Relaxed structures from a DFT study of these cases:
- Ge on Zn's site with added H near the interface of amorphous Al2O3 on amorphous InGaZn4O7
- Ge on Zn's site near the interface of amorphous Al2O3 on amorphous InGaZn4O7

They can include metastable forms and reference structures, such as a clean host or a free molecule. Learned potentials proposed many of the starting structures, and made any amorphous part.

A periodic cell (Al52Ga11GeIn11O155Zn43), relaxed in r2SCAN:
273
Lattice="11 0 0 0 11 0 0 0 25.5228" pbc="T T T"
Al 3.609 1.345 0.037
Zn 3.546 4.38 0.052
Zn 0.546 1.324 0.236
O 5.497 3.879 0.16
O 8.553 7.75 0.173
Al 10.671 4.566 0.348
Zn 2.224 6.971 0.406
Zn 10.502 7.886 0.449
Zn 5.074 8.625 0.399
Ga 6.626 0.49 0.516
O 6.995 9.721 0.599
In 7.548 5.801 0.677
O 3.191 8.841 0.796
Zn 8.604 2.295 1.43
O 2.983 5.587 1.446
O 5.997 7.193 1.433
O 3.942 1.87 1.69
O 10.403 1.535 1.84
O 6.853 1.36 2.121
O 7.724 3.961 2.061
O 10.842 4.459 2.134
O 0.87 7.591 2.075
In 7.743 8.437 2.149
In 5.667 3.178 2.286
Zn 4.463 6.488 2.396
O 8.664 6.564 2.535
Zn 1.348 5.672 2.6
Zn 2.357 8.888 2.655
Zn 10.703 10.892 2.839
O 9.538 9.334 3.026
O 1.671 10.682 3.037
Ga 3.053 0.953 3.053
Zn 0.33 2.772 3.175
O 4.876 4.853 3.354
Zn 10.524 7.673 3.53
In 8.931 4.799 3.627
O 3.8 7.887 3.625
O 6.97 9.547 3.714
Zn 6.36 0.557 3.819
O 2.16 2.436 3.797
O 4.429 10.943 3.755
Zn 5.207 9.006 4.43
O 5.395 2.442 4.455
O 1.922 5.476 4.473
O 10.186 3.362 4.709
In 3.399 3.862 4.718
Ga 8.678 9.996 4.684
O 10.309 0.154 4.837
Zn 5.757 5.781 4.84
O 1.004 8.418 4.813
O 9.93 6.378 5.037
Zn 2.646 7.272 5.103
Zn 1.121 10.395 5.191
O 7.568 4.999 5.279
O 7.68 0.446 5.367
Zn 4.4 0.715 5.597
O 6.404 7.398 5.606
In 0.336 4.851 5.792
Zn 9.465 1.631 5.89
Ga 8.182 6.859 5.926
O 8.926 8.697 6.007
O 2.552 0.388 6.108
O 4.676 4.699 6.115
In 6.467 3.258 6.166
O 4.981 9.8 6.212
In 10.868 8.068 6.57
O 1.88 3.653 6.681
O 3.36 7.694 6.856
Zn 6.623 10.777 6.881
Zn 1.549 1.723 6.963
O 5.489 1.465 7.104
O 8.242 2.522 7.152
Zn 5.413 8.121 7.226
Zn 3.041 9.684 7.247
O 0.959 9.606 7.394
O 0.565 6.267 7.475
O 10.756 1.546 7.593
O 8.662 6.752 7.8
Zn 4.684 5.14 7.992
O 6.212 3.974 8.238
Zn 2.358 6.849 8.231
O 6.713 9.57 8.399
Zn 9.71 2.91 8.532
Ga 1.988 3.896 8.54
Zn 4.228 1.235 8.553
O 5.71 6.74 8.61
Zn 0.11 10.877 8.555
Zn 6.978 2.243 8.717
Zn 7.317 5.5 8.696
O 2.597 2.195 8.94
Zn 10.24 5.762 8.907
O 3.891 10.34 8.914
In 8.352 8.508 9.009
O 3.138 5.182 9.179
O 0.403 4.101 9.444
O 8.802 4.499 9.462
O 9.57 10.115 9.649
O 2.254 7.783 9.864
O 5.686 1.381 9.953
Zn 5.674 10.234 10.029
O 8.571 2.019 10.068
O 1.192 0.03 10.221
Zn 5.527 7.267 10.418
O 10.351 7.095 10.472
O 7.647 7.192 10.642
In 2.853 9.652 10.622
Ga 8.564 0.324 10.75
In 2.159 1.752 10.988
Ga 8.378 3.645 11.111
Ga 1.097 7.277 11.139
Zn 3.462 5.114 11.21
O 4.746 8.835 11.233
Zn 10.867 10.079 11.309
O 7.18 10.315 11.283
Ga 5.401 2.459 11.387
O 6.58 3.898 11.387
Zn 0.365 4.434 11.389
O 3.719 3.21 11.619
O 3.465 0.322 11.816
Ge 8.986 6.914 11.757
O 9.526 5.11 11.919
O 4.917 6.161 11.96
O 0.633 2.666 12.121
O 1.684 5.768 12.089
O 1.131 8.857 12.068
O 9.689 0.293 12.226
O 9.311 8.443 12.657
Zn 6.397 5.287 12.791
O 8.483 2.675 12.87
Zn 4.681 7.875 12.972
Zn 7.64 9.584 12.972
O 5.63 1.612 13.141
Ga 10.161 1.891 13.076
Al 4.089 0.536 13.419
O 7.999 6.298 13.519
Zn 0.009 8.589 13.691
Zn 9.629 5.277 13.931
O 2.969 7.543 13.877
Zn 4.276 3.261 14.001
Al 1.99 6.065 14.045
Ga 7.106 2.421 14.098
Zn 1.526 2.708 14.148
O 6.314 8.342 14.073
O 2.703 4.423 14.234
O 0.196 6.685 14.243
O 3.146 1.666 14.276
O 6.194 4.075 14.33
O 4.205 9.988 14.336
O 0.177 1.242 14.398
O 10.55 3.751 14.418
O 7.207 10.63 14.589
O 1.215 9.633 14.836
Al 7.54 7.358 14.959
Al 2.835 8.928 14.95
Al 5.768 9.779 15.256
Al 0.352 0.008 15.558
O 7.799 1.891 15.742
O 9.027 7.846 15.804
O 9.703 10.419 15.941
Al 8.12 0.181 15.964
Al 5.881 4.771 16.046
O 4.327 5.683 16
O 1.809 5.997 15.991
O 4.577 3.233 16.122
Al 10.767 3.775 16.138
Al 2.965 4.409 16.144
Al 0.19 6.716 16.072
O 6.795 6.372 16.177
O 1.49 3.24 16.267
O 5.319 0.156 16.545
O 10.09 5.428 16.586
O 3.164 8.417 16.59
O 6.369 8.895 16.679
O 7.386 4.156 16.969
Al 9.711 8.965 16.963
O 0.88 0.539 17.064
Al 4.822 1.781 17.092
O 0.315 8.195 17.071
O 9.83 2.874 17.25
Al 3.493 6.472 17.407
Al 1.61 1.988 17.546
Al 7.944 2.526 17.52
Al 8.546 5.349 17.555
O 7.726 0.023 17.709
Al 6.403 7.451 17.78
Al 1.911 8.65 17.845
O 3.279 1.522 17.935
O 3.056 4.707 17.93
Al 6.074 10.247 17.981
O 6.149 2.335 18.184
O 5.016 6.535 18.418
O 7.77 6.598 18.541
O 2.406 7.184 18.622
O 9.458 9.429 18.66
O 2.213 10.04 18.838
O 1.077 2.932 18.93
O 8.76 1.902 19.095
Al 10.18 3.066 19.117
O 9.159 4.575 19.102
O 5.956 8.808 19.058
Al 8.93 0.141 19.244
O 5.091 0.132 19.331
Al 3.33 0.34 19.263
Al 2.5 4.181 19.5
Al 5.731 3.084 19.712
O 6.444 4.682 20.038
O 3.933 3.088 20.097
O 1.113 5.291 20.066
Al 5.178 5.918 20.072
O 0.715 8.409 20.125
Al 9.985 8.504 20.06
Al 8.163 5.622 20.159
O 10.661 0.254 20.253
Al 2.009 6.954 20.336
Al 1.17 10.142 20.426
O 9.308 6.997 20.458
O 3.553 5.565 20.623
Al 5.028 8.63 20.566
O 7.744 10.79 20.551
O 2.437 0.417 20.793
Al 6.101 0.336 20.892
O 10.51 3.025 20.946
O 3.296 8.324 20.971
O 5.905 2.066 21.142
O 5.851 7.144 21.175
Al 0.55 4.36 21.427
O 9.514 9.184 21.642
Al 10.73 1.424 21.674
O 5.287 9.963 21.663
Al 4.254 2.621 21.846
O 2.171 3.756 22.03
O 8.36 5.542 22.023
O 1.82 6.635 22.139
Al 9.017 7.292 22.192
Al 8.394 10.471 22.23
O 0.937 10.062 22.355
O 9.218 1.118 22.52
Al 3.273 5.324 22.51
Al 2.339 0.311 22.59
O 3.959 1.132 22.76
O 4.706 4.079 22.8
Al 2.963 8.06 22.755
O 1.058 1.611 22.925
O 6.821 0.317 22.974
O 10.77 4.806 22.965
O 7.619 7.941 23.001
O 4.204 6.819 23.145
Al 5.967 7.21 23.087
Al 8.937 4.575 23.347
O 10.429 7.485 23.27
O 7.536 3.37 23.391
Al 10.606 9.301 23.385
Al 5.055 10.544 23.394
O 3.245 9.833 23.486
Al 7.885 1.652 23.553
Al 0.813 6.348 23.669
Al 1.633 3.253 23.773
O 8.95 9.94 23.897
Al 6.023 4.21 24.002
O 2.266 5.077 24.081
O 5.743 8.857 24.106
O 6.531 5.871 24.201
O 1.938 7.848 24.237
Al 7.69 8.88 24.569
O 3.024 2.729 24.735
Al 2.11 9.558 25.023
O 5.036 0.401 25.079
O 0.39 3.147 25.108
O 9.061 4.72 25.126
O 0.287 9.522 25.088
O 7.996 1.464 25.277
O 0.33 6.133 25.427
O 2.163 0.318 25.484

A periodic cell (Al52Ga11GeIn11O155Zn43, charge +1, net moment 1 μB), relaxed in r2SCAN:
273
Lattice="11 0 0 0 11 0 0 0 25.5228" pbc="T T T"
Al 3.624 1.348 0.042
Zn 3.565 4.384 0.042
Zn 0.56 1.325 0.224
O 5.517 3.889 0.163
O 8.564 7.752 0.179
Al 10.688 4.572 0.347
Zn 2.256 6.961 0.38
Zn 10.521 7.892 0.422
Zn 5.093 8.634 0.393
Ga 6.646 0.5 0.511
O 7.01 9.73 0.598
In 7.564 5.813 0.66
O 3.209 8.835 0.794
Zn 8.621 2.316 1.416
O 3.002 5.59 1.446
O 6.025 7.197 1.44
O 3.959 1.882 1.696
O 10.42 1.555 1.844
O 6.872 1.376 2.119
O 7.747 3.99 2.065
O 10.854 4.472 2.14
O 0.879 7.599 2.074
In 7.756 8.453 2.143
In 5.689 3.193 2.273
Zn 4.477 6.503 2.385
Zn 1.361 5.692 2.584
O 8.725 6.606 2.576
Zn 2.36 8.892 2.637
Zn 10.709 10.908 2.829
Ga 3.062 0.962 3.045
O 9.543 9.361 3.023
O 1.68 10.69 3.047
Zn 0.344 2.788 3.171
O 4.899 4.87 3.349
Zn 10.502 7.668 3.498
In 8.946 4.817 3.634
O 3.811 7.898 3.62
O 6.972 9.556 3.712
Zn 6.363 0.576 3.816
O 2.172 2.443 3.805
O 4.433 10.962 3.771
O 5.419 2.463 4.442
Zn 5.216 9.015 4.426
O 1.94 5.482 4.463
O 10.207 3.386 4.716
In 3.425 3.871 4.686
Ga 8.681 10.006 4.674
O 10.314 0.168 4.837
Zn 5.768 5.789 4.842
O 1.004 8.418 4.8
O 9.949 6.38 5.078
Zn 2.654 7.286 5.089
Zn 1.125 10.393 5.161
O 7.583 5.015 5.289
O 7.682 0.45 5.37
Zn 4.386 0.694 5.612
O 6.408 7.401 5.621
In 0.363 4.863 5.778
Zn 9.467 1.623 5.901
Ga 8.184 6.873 5.946
O 8.933 8.7 5.986
O 2.535 0.37 6.124
O 4.673 4.701 6.108
In 6.471 3.261 6.16
O 4.977 9.793 6.214
In 10.865 8.054 6.544
O 1.857 3.652 6.687
O 3.351 7.688 6.854
Zn 6.621 10.774 6.874
Zn 1.545 1.717 6.972
O 5.48 1.466 7.096
O 8.245 2.527 7.146
Zn 5.41 8.126 7.233
Zn 3.018 9.669 7.258
O 0.943 9.566 7.417
O 0.559 6.259 7.474
O 10.751 1.536 7.602
O 8.669 6.799 7.829
Zn 4.685 5.14 7.986
O 6.219 3.984 8.223
Zn 2.351 6.849 8.231
O 6.708 9.565 8.39
Zn 9.71 2.899 8.541
Ga 1.986 3.892 8.542
Zn 4.227 1.228 8.555
O 5.71 6.74 8.611
Zn 0.111 10.861 8.558
Zn 6.974 2.253 8.714
Zn 7.318 5.511 8.708
O 2.587 2.184 8.925
Zn 10.236 5.768 8.916
O 3.881 10.334 8.913
In 8.322 8.52 9.082
O 3.135 5.181 9.165
O 0.397 4.102 9.434
O 8.801 4.495 9.452
O 9.575 10.11 9.648
O 5.691 1.374 9.947
O 2.245 7.777 9.863
Zn 5.663 10.233 10.027
O 8.561 2.018 10.058
O 1.19 0.025 10.221
Zn 5.506 7.256 10.42
O 10.339 7.09 10.48
In 2.847 9.643 10.628
Ga 8.568 0.328 10.75
O 7.64 7.164 10.655
In 2.158 1.744 10.985
Ga 8.37 3.643 11.107
Ga 1.086 7.28 11.142
Zn 3.455 5.108 11.213
O 4.744 8.832 11.23
O 7.21 10.255 11.236
Zn 10.871 10.102 11.34
Ga 5.395 2.46 11.38
O 6.57 3.905 11.365
Zn 0.364 4.429 11.385
O 3.708 3.201 11.572
O 3.47 0.316 11.806
Ge 8.978 6.898 11.779
O 9.525 5.096 11.915
O 4.909 6.156 11.958
O 0.634 2.665 12.106
O 1.68 5.763 12.07
O 1.13 8.86 12.067
O 9.681 0.314 12.227
O 9.312 8.439 12.651
O 8.472 2.671 12.848
Zn 6.388 5.279 12.788
Zn 4.686 7.872 12.978
Zn 7.639 9.582 12.965
O 5.639 1.605 13.12
Ga 10.163 1.919 13.097
Al 4.103 0.521 13.409
O 8.006 6.293 13.502
Zn 0.005 8.578 13.697
Zn 9.63 5.253 13.935
O 2.966 7.532 13.863
Zn 4.292 3.25 14.035
Al 1.989 6.053 14.037
Ga 7.108 2.413 14.09
Zn 1.549 2.683 14.148
O 6.326 8.336 14.064
O 2.708 4.41 14.215
O 0.186 6.663 14.214
O 3.171 1.654 14.273
O 6.198 4.07 14.324
O 4.214 9.972 14.326
O 0.217 1.205 14.359
O 10.515 3.692 14.402
O 7.209 10.631 14.573
O 1.219 9.609 14.838
Al 2.842 8.91 14.948
Al 7.554 7.356 14.956
Al 5.777 9.774 15.254
Al 0.361 10.994 15.548
O 7.811 1.888 15.725
O 9.059 7.828 15.786
O 9.707 10.406 15.923
Al 8.128 0.177 15.951
Al 5.886 4.768 16.049
O 4.328 5.681 15.989
O 1.791 5.983 15.96
O 4.586 3.232 16.124
Al 10.762 3.749 16.125
Al 2.955 4.418 16.137
Al 0.172 6.709 16.051
O 1.491 3.231 16.249
O 6.806 6.366 16.165
O 5.328 0.148 16.538
O 10.081 5.404 16.547
O 3.176 8.398 16.585
O 6.411 8.895 16.669
O 7.39 4.145 16.966
Al 9.723 8.958 16.958
O 0.882 0.536 17.052
Al 4.829 1.775 17.091
O 0.322 8.178 17.067
O 9.834 2.854 17.246
Al 3.519 6.473 17.411
Al 1.616 1.982 17.538
Al 7.948 2.509 17.52
Al 8.554 5.335 17.547
O 7.739 0.04 17.7
Al 6.423 7.45 17.777
Al 1.918 8.638 17.843
O 3.284 1.517 17.927
O 3.057 4.712 17.917
Al 6.092 10.248 17.977
O 6.155 2.328 18.182
O 5.041 6.522 18.411
O 7.793 6.596 18.527
O 2.427 7.179 18.622
O 9.465 9.431 18.651
O 2.221 10.036 18.825
O 1.085 2.933 18.918
O 5.964 8.805 19.046
O 8.766 1.906 19.105
Al 10.191 3.062 19.116
O 9.181 4.576 19.093
Al 8.945 0.144 19.244
O 5.102 0.128 19.322
Al 3.34 0.334 19.252
Al 2.51 4.18 19.488
Al 5.745 3.086 19.709
O 6.465 4.683 20.036
O 3.946 3.096 20.088
O 1.131 5.288 20.066
Al 5.197 5.918 20.073
O 0.726 8.406 20.115
Al 9.996 8.506 20.053
O 10.673 0.252 20.248
Al 8.183 5.62 20.153
Al 2.024 6.952 20.334
Al 1.183 10.139 20.417
O 9.316 7.002 20.454
O 7.754 10.787 20.547
O 3.571 5.57 20.623
Al 5.04 8.635 20.562
O 2.45 0.417 20.783
Al 6.111 0.339 20.881
O 10.529 3.023 20.945
O 3.307 8.331 20.968
O 5.913 2.067 21.138
O 5.864 7.15 21.172
Al 0.57 4.356 21.426
O 9.53 9.186 21.64
Al 10.745 1.421 21.672
O 5.3 9.968 21.66
Al 4.26 2.627 21.84
O 2.192 3.754 22.035
O 8.381 5.541 22.021
O 1.834 6.637 22.138
Al 9.03 7.293 22.189
Al 8.405 10.472 22.227
O 0.954 10.06 22.346
O 9.233 1.117 22.517
Al 3.29 5.329 22.507
Al 2.355 0.312 22.578
Al 2.975 8.067 22.75
O 3.97 1.137 22.758
O 4.721 4.082 22.8
O 1.071 1.607 22.93
O 6.835 0.319 22.98
O 10.791 4.803 22.968
O 7.634 7.939 23.002
O 4.217 6.826 23.146
Al 5.979 7.215 23.082
Al 8.957 4.574 23.343
O 10.44 7.487 23.274
O 7.555 3.373 23.393
Al 10.62 9.306 23.373
Al 5.07 10.556 23.39
Al 7.902 1.654 23.549
O 3.258 9.842 23.49
Al 0.826 6.349 23.663
Al 1.647 3.254 23.772
O 8.964 9.941 23.896
Al 6.041 4.212 23.996
O 2.285 5.083 24.085
O 5.761 8.864 24.105
O 6.542 5.876 24.202
O 1.948 7.856 24.233
Al 7.702 8.884 24.564
O 3.034 2.73 24.742
Al 2.126 9.564 25.022
O 5.052 0.409 25.084
O 0.405 3.15 25.113
O 9.077 4.724 25.128
O 0.302 9.534 25.082
O 8.018 1.472 25.277
O 0.349 6.137 25.427
O 2.181 0.316 25.519

A periodic cell (Al52Ga11GeIn11O155Zn43, charge +2), relaxed in r2SCAN:
273
Lattice="11 0 0 0 11 0 0 0 25.5228" pbc="T T T"
O 2.177 0.321 0.034
Zn 3.562 4.394 0.041
Al 3.616 1.358 0.051
Zn 0.552 1.334 0.215
O 5.52 3.912 0.172
O 8.551 7.755 0.193
Zn 2.272 6.952 0.349
Al 10.68 4.586 0.352
Zn 10.517 7.905 0.407
Zn 5.088 8.651 0.39
Ga 6.645 0.514 0.512
In 7.542 5.824 0.64
O 7.001 9.742 0.604
O 3.205 8.835 0.795
Zn 8.615 2.343 1.408
O 6.024 7.205 1.449
O 2.996 5.6 1.453
O 3.953 1.903 1.707
O 10.415 1.584 1.853
O 6.87 1.395 2.123
O 7.748 4.022 2.074
O 10.841 4.495 2.15
O 0.865 7.62 2.082
In 7.745 8.468 2.144
In 5.69 3.212 2.268
Zn 4.465 6.526 2.38
Zn 1.348 5.724 2.572
O 8.749 6.655 2.635
Zn 2.344 8.905 2.619
Zn 10.69 10.932 2.822
Ga 3.048 0.978 3.043
O 9.525 9.395 3.023
O 1.665 10.705 3.058
Zn 0.336 2.813 3.172
O 4.897 4.894 3.347
Zn 10.47 7.685 3.486
In 8.94 4.843 3.647
O 3.796 7.915 3.622
O 6.951 9.571 3.714
Zn 6.342 0.599 3.818
O 2.163 2.458 3.818
O 4.414 10.987 3.79
O 5.425 2.492 4.43
Zn 5.202 9.025 4.426
O 1.933 5.494 4.458
O 10.205 3.416 4.725
In 3.427 3.89 4.656
Ga 8.661 10.021 4.669
O 10.297 0.187 4.843
Zn 5.758 5.801 4.847
O 0.977 8.425 4.805
O 9.942 6.382 5.125
Zn 2.638 7.307 5.082
Zn 1.107 10.4 5.135
O 7.572 5.031 5.302
O 7.66 0.457 5.377
Zn 4.348 0.674 5.634
O 6.39 7.407 5.638
In 0.364 4.883 5.773
Zn 9.444 1.614 5.921
Ga 8.165 6.89 5.967
O 8.918 8.706 5.968
O 2.493 0.358 6.142
O 4.646 4.707 6.104
In 6.452 3.269 6.159
O 4.951 9.79 6.218
In 10.838 8.052 6.541
O 1.81 3.657 6.698
O 3.321 7.688 6.856
Zn 6.595 10.777 6.872
Zn 1.518 1.719 6.983
O 5.446 1.473 7.089
O 8.224 2.536 7.147
Zn 5.385 8.135 7.243
Zn 2.972 9.66 7.277
O 0.534 6.258 7.48
O 0.909 9.534 7.456
O 10.725 1.534 7.615
O 8.653 6.844 7.856
Zn 4.663 5.145 7.984
O 6.203 3.999 8.213
Zn 2.324 6.854 8.237
O 6.682 9.566 8.384
Ga 1.96 3.893 8.549
Zn 4.204 1.229 8.561
Zn 9.69 2.897 8.556
O 5.686 6.746 8.616
Zn 0.092 10.858 8.568
Zn 6.951 2.272 8.719
Zn 7.296 5.528 8.728
O 2.557 2.181 8.914
Zn 10.209 5.781 8.929
O 3.85 10.336 8.916
In 8.273 8.539 9.148
O 3.111 5.184 9.154
O 0.368 4.109 9.43
O 8.778 4.498 9.447
O 9.556 10.115 9.646
O 5.675 1.376 9.944
O 2.223 7.776 9.87
Zn 5.631 10.239 10.029
O 8.533 2.022 10.057
O 1.166 0.029 10.229
Zn 5.465 7.255 10.424
O 10.312 7.092 10.488
In 2.821 9.642 10.639
Ga 8.548 0.334 10.749
O 7.614 7.142 10.664
In 2.137 1.744 10.988
Ga 8.345 3.649 11.111
Ga 1.058 7.287 11.149
Zn 3.427 5.111 11.222
O 4.723 8.837 11.231
O 7.216 10.205 11.194
Ga 5.37 2.467 11.378
O 6.543 3.915 11.352
Zn 0.34 4.431 11.387
Zn 10.851 10.122 11.366
O 3.679 3.201 11.531
O 3.46 0.32 11.798
Ge 8.952 6.891 11.798
O 9.503 5.091 11.915
O 4.883 6.158 11.959
O 0.606 2.667 12.089
O 1.655 5.763 12.058
O 1.108 8.868 12.068
O 9.646 0.327 12.232
O 9.293 8.444 12.643
O 8.446 2.676 12.837
Zn 6.36 5.28 12.791
Zn 4.67 7.876 12.988
Zn 7.621 9.589 12.961
O 5.626 1.606 13.104
Ga 10.143 1.936 13.11
Al 4.092 0.519 13.404
O 7.992 6.298 13.492
Zn 10.98 8.579 13.705
Zn 9.612 5.245 13.945
O 2.944 7.532 13.854
Al 1.966 6.053 14.036
Ga 7.09 2.414 14.088
Zn 4.282 3.251 14.067
O 6.316 8.34 14.058
Zn 1.539 2.676 14.156
O 2.691 4.41 14.203
O 0.157 6.657 14.193
O 0.222 1.187 14.331
O 3.165 1.656 14.263
O 6.181 4.072 14.322
O 4.2 9.969 14.321
O 10.483 3.667 14.396
O 7.191 10.642 14.561
O 1.201 9.602 14.838
Al 2.825 8.906 14.948
Al 7.543 7.364 14.958
Al 5.764 9.78 15.254
Al 0.346 10.992 15.542
O 7.8 1.894 15.716
O 9.064 7.825 15.773
Al 8.113 0.183 15.945
O 1.755 5.98 15.941
O 9.69 10.406 15.913
O 4.308 5.688 15.984
Al 0.138 6.715 16.038
O 4.572 3.238 16.129
Al 10.741 3.743 16.122
Al 2.927 4.435 16.136
Al 5.869 4.774 16.056
O 1.473 3.233 16.242
O 6.791 6.37 16.158
O 5.316 0.151 16.535
O 10.054 5.397 16.523
O 3.164 8.394 16.584
O 6.422 8.903 16.662
O 0.864 0.544 17.043
O 7.372 4.145 16.969
Al 9.71 8.963 16.958
Al 4.816 1.779 17.097
O 0.307 8.177 17.067
O 9.816 2.851 17.248
Al 3.519 6.483 17.419
Al 1.6 1.985 17.537
Al 7.931 2.505 17.525
Al 8.541 5.331 17.547
O 7.729 0.062 17.697
Al 6.419 7.457 17.778
Al 1.903 8.639 17.844
O 3.269 1.522 17.925
O 3.037 4.726 17.912
Al 6.086 10.257 17.976
O 6.14 2.332 18.186
O 5.04 6.521 18.409
O 7.79 6.602 18.519
O 2.423 7.186 18.626
O 9.45 9.441 18.65
O 2.206 10.042 18.821
O 1.072 2.942 18.914
O 5.949 8.811 19.039
O 8.751 1.917 19.116
Al 10.179 3.067 19.12
O 9.177 4.585 19.093
Al 8.936 0.155 19.249
Al 3.326 0.337 19.249
O 5.089 0.132 19.318
Al 2.496 4.187 19.483
Al 5.735 3.098 19.712
O 6.459 4.693 20.041
O 3.933 3.11 20.088
O 1.124 5.293 20.072
Al 5.19 5.929 20.077
O 0.714 8.412 20.113
Al 9.983 8.517 20.054
O 10.663 0.259 20.25
Al 8.177 5.628 20.153
Al 2.015 6.959 20.337
Al 1.173 10.145 20.415
O 9.299 7.015 20.456
O 7.742 10.794 20.55
O 3.563 5.584 20.628
Al 5.028 8.65 20.561
O 2.44 0.425 20.782
Al 6.098 0.35 20.873
O 10.524 3.029 20.95
O 3.295 8.346 20.97
O 5.896 2.075 21.14
O 5.853 7.165 21.173
Al 0.565 4.361 21.431
O 9.521 9.195 21.646
Al 10.737 1.426 21.675
O 5.29 9.982 21.662
Al 4.243 2.639 21.84
O 2.186 3.761 22.048
O 8.378 5.548 22.024
O 1.824 6.646 22.142
Al 9.02 7.301 22.191
Al 8.392 10.48 22.23
O 0.948 10.066 22.346
O 9.225 1.123 22.521
Al 3.282 5.343 22.509
Al 2.347 0.321 22.575
Al 2.962 8.082 22.749
O 3.958 1.15 22.765
O 4.71 4.091 22.806
O 1.062 1.613 22.942
O 6.826 0.329 22.993
O 10.789 4.808 22.977
O 7.625 7.946 23.008
Al 5.967 7.231 23.079
O 4.205 6.843 23.152
Al 8.955 4.579 23.344
O 10.427 7.496 23.283
O 7.549 3.382 23.399
Al 10.61 9.318 23.37
Al 5.062 10.575 23.391
O 3.248 9.858 23.5
Al 7.895 1.663 23.551
Al 0.814 6.36 23.662
Al 1.638 3.264 23.779
O 8.954 9.949 23.902
Al 6.034 4.222 23.991
O 2.281 5.098 24.095
O 5.754 8.877 24.109
O 6.526 5.888 24.201
O 1.933 7.872 24.232
Al 7.693 8.892 24.565
O 3.023 2.739 24.755
Al 2.118 9.576 25.025
O 5.046 0.424 25.095
O 0.396 3.162 25.124
O 9.067 4.736 25.134
O 0.293 9.553 25.084
O 8.018 1.486 25.282
O 0.346 6.149 25.435
